Relaxed surfaces of MgFe2Ti4 (I4/mmm)

Miller indices refer to the conventional cell with roughly a = 3.1 Å, c = 22.3 Å. A slab's termination, or an adsorbate's site, needn't be the most stable one. Unless it was free, the lattice is the bulk crystal's, which may come from another functional.

A (001) slab (4 Fe, 2 Mg and 8 Ti atoms, net moment 1 μB), relaxed in r2SCAN with the first 8 atoms held:
14
Lattice="3.1358 0 0 0 3.1358 0 0 0 35.5039" pbc="T T F"
Fe 0 0 12.059
Ti 1.568 1.568 13.223
Ti 0 0 15.061
Ti 1.568 1.568 16.833
Ti 0 0 18.671
Fe 1.568 1.568 19.835
Mg 0 0 21.607
Fe 1.568 1.568 23.38
Ti 1.568 1.568 7.392
Fe 0 0 8.504
Mg 1.568 1.568 10.272
Ti 0 0 24.535
Ti 1.568 1.568 26.386
Ti 0 0 28.087

A (101) slab (16 Fe, 8 Mg and 32 Ti atoms), relaxed in r2SCAN:
56
Lattice="3.1358 0 0 0 22.8578 0 0 0 26.6385" pbc="T T F"
Fe 1.568 2.094 7.444
Fe 0 13.523 7.444
Ti 1.568 4.687 7.761
Ti 0 16.116 7.761
Ti 1.568 7.925 8.353
Ti 0 19.354 8.353
Mg 1.568 11.063 8.486
Mg 0 22.492 8.486
Ti 0 2.707 9.2
Ti 1.568 14.135 9.2
Ti 0 5.929 9.678
Ti 1.568 17.358 9.678
Fe 0 9.031 9.77
Fe 1.568 20.459 9.77
Fe 1.568 1.08 10.312
Fe 0 12.509 10.312
Ti 1.568 4.07 11.076
Ti 0 15.499 11.076
Ti 1.568 7.687 11.295
Ti 0 19.116 11.295
Mg 1.568 10.551 11.653
Mg 0 21.979 11.653
Ti 0 1.947 12.133
Ti 1.568 13.376 12.133
Ti 0 5.691 12.726
Ti 1.568 17.12 12.726
Fe 0 8.669 13.054
Fe 1.568 20.098 13.054
Fe 1.568 0.609 13.585
Fe 0 12.038 13.585
Ti 1.568 3.587 13.913
Ti 0 15.016 13.913
Ti 1.568 7.331 14.505
Ti 0 18.76 14.505
Mg 1.568 10.156 14.986
Mg 0 21.585 14.986
Ti 0 1.591 15.344
Ti 1.568 13.02 15.344
Ti 0 5.208 15.562
Ti 1.568 16.637 15.562
Fe 0 8.198 16.327
Fe 1.568 19.627 16.327
Fe 1.568 0.247 16.868
Fe 0 11.676 16.868
Ti 1.568 3.349 16.96
Ti 0 14.778 16.96
Ti 1.568 6.571 17.439
Ti 0 18 17.439
Mg 1.568 9.643 18.153
Mg 0 21.072 18.153
Ti 0 1.353 18.285
Ti 1.568 12.782 18.285
Ti 0 4.591 18.878
Ti 1.568 16.02 18.878
Fe 0 7.184 19.195
Fe 1.568 18.612 19.195

A (105) slab (20 Fe, 10 Mg and 40 Ti atoms), relaxed in r2SCAN with the first 26 atoms held:
70
Lattice="3.1358 0 0 0 27.5405 0 0 0 27.3474" pbc="T T F"
Mg 1.568 11.985 11.357
Mg 0 25.755 11.357
Fe 0 9.635 11.637
Fe 1.568 23.406 11.637
Ti 1.568 7.786 12.263
Ti 0 21.556 12.263
Ti 0 5.382 12.506
Ti 1.568 19.152 12.506
Ti 1.568 3.032 12.786
Ti 0 16.803 12.786
Ti 0 0.629 13.029
Ti 1.568 14.399 13.029
Fe 0 12.549 13.655
Fe 1.568 26.32 13.655
Mg 1.568 10.2 13.935
Mg 0 23.97 13.935
Fe 0 7.85 14.215
Fe 1.568 21.62 14.215
Ti 1.568 6 14.841
Ti 0 19.771 14.841
Ti 0 3.597 15.084
Ti 1.568 17.367 15.084
Ti 1.568 1.247 15.364
Ti 0 15.017 15.364
Ti 1.568 12.614 15.607
Ti 0 26.384 15.607
Ti 1.568 7.676 7.627
Ti 0 10.348 7.589
Ti 0 21.446 7.627
Ti 1.568 24.118 7.589
Ti 0 4.757 8.056
Ti 1.568 18.527 8.056
Fe 1.568 2.798 8.45
Fe 0 16.568 8.45
Mg 1.568 13.727 8.64
Mg 0 27.497 8.64
Fe 0 11.473 9.178
Fe 1.568 25.243 9.178
Ti 0 7.084 9.791
Ti 1.568 9.512 9.779
Ti 1.568 20.854 9.791
Ti 0 23.283 9.779
Ti 0 2.448 10.383
Ti 1.568 4.833 10.356
Ti 1.568 16.219 10.383
Ti 0 18.603 10.356
Fe 1.568 0.574 10.99
Fe 0 14.344 10.99
Mg 1.568 8.44 16.35
Fe 0 10.694 16.436
Mg 0 22.21 16.35
Fe 1.568 24.464 16.436
Fe 0 6.218 16.906
Fe 1.568 19.989 16.906
Ti 1.568 4.322 17.432
Ti 0 18.092 17.432
Ti 0 1.942 17.496
Ti 1.568 15.713 17.496
Ti 0 13.411 17.88
Ti 1.568 27.182 17.88
Ti 1.568 10.916 18.34
Ti 0 24.686 18.34
Fe 0 8.983 18.388
Fe 1.568 22.753 18.388
Mg 1.568 6.743 19.221
Mg 0 20.513 19.221
Fe 0 4.125 19.355
Fe 1.568 17.895 19.355
Ti 1.568 2.334 19.755
Ti 0 16.104 19.755

A (110) slab (20 Fe, 10 Mg and 40 Ti atoms), relaxed in r2SCAN:
70
Lattice="4.4347 0 0 0 22.6417 0 0 0 23.5695" pbc="T T F"
Mg 2.217 0 7.038
Mg 0 11.321 7.038
Ti 2.217 2.987 7.292
Ti 0 4.759 7.334
Ti 2.217 6.562 7.334
Ti 0 8.333 7.292
Ti 0 14.308 7.292
Ti 2.217 16.08 7.334
Ti 0 17.883 7.334
Ti 2.217 19.654 7.292
Fe 0 1.658 7.63
Fe 2.217 9.663 7.63
Fe 2.217 12.979 7.63
Fe 0 20.984 7.63
Fe 2.217 1.716 9.317
Fe 0 9.605 9.317
Fe 0 13.037 9.317
Fe 2.217 20.925 9.317
Ti 2.217 4.832 9.375
Ti 0 6.489 9.375
Ti 0 16.153 9.375
Ti 2.217 17.81 9.375
Ti 0 3.062 9.59
Ti 2.217 8.259 9.59
Ti 2.217 14.383 9.59
Ti 0 19.58 9.59
Mg 0 0 9.747
Mg 2.217 11.321 9.747
Mg 2.217 0 11.785
Fe 0 1.845 11.785
Ti 2.217 2.993 11.785
Ti 0 4.852 11.785
Ti 2.217 6.469 11.785
Ti 0 8.328 11.785
Fe 2.217 9.476 11.785
Mg 0 11.321 11.785
Fe 2.217 13.166 11.785
Ti 0 14.314 11.785
Ti 2.217 16.173 11.785
Ti 0 17.79 11.785
Ti 2.217 19.648 11.785
Fe 0 20.796 11.785
Mg 0 0 13.823
Mg 2.217 11.321 13.823
Ti 0 3.062 13.979
Ti 2.217 8.259 13.979
Ti 2.217 14.383 13.979
Ti 0 19.58 13.979
Ti 2.217 4.832 14.194
Ti 0 6.489 14.194
Ti 0 16.153 14.194
Ti 2.217 17.81 14.194
Fe 2.217 1.716 14.252
Fe 0 9.605 14.252
Fe 0 13.037 14.252
Fe 2.217 20.925 14.252
Fe 0 1.658 15.939
Fe 2.217 9.663 15.939
Fe 2.217 12.979 15.939
Fe 0 20.984 15.939
Ti 0 4.759 16.236
Ti 2.217 6.562 16.236
Ti 2.217 16.08 16.236
Ti 0 17.883 16.236
Ti 2.217 2.987 16.278
Ti 0 8.333 16.278
Ti 0 14.308 16.278
Ti 2.217 19.654 16.278
Mg 2.217 0 16.532
Mg 0 11.321 16.532
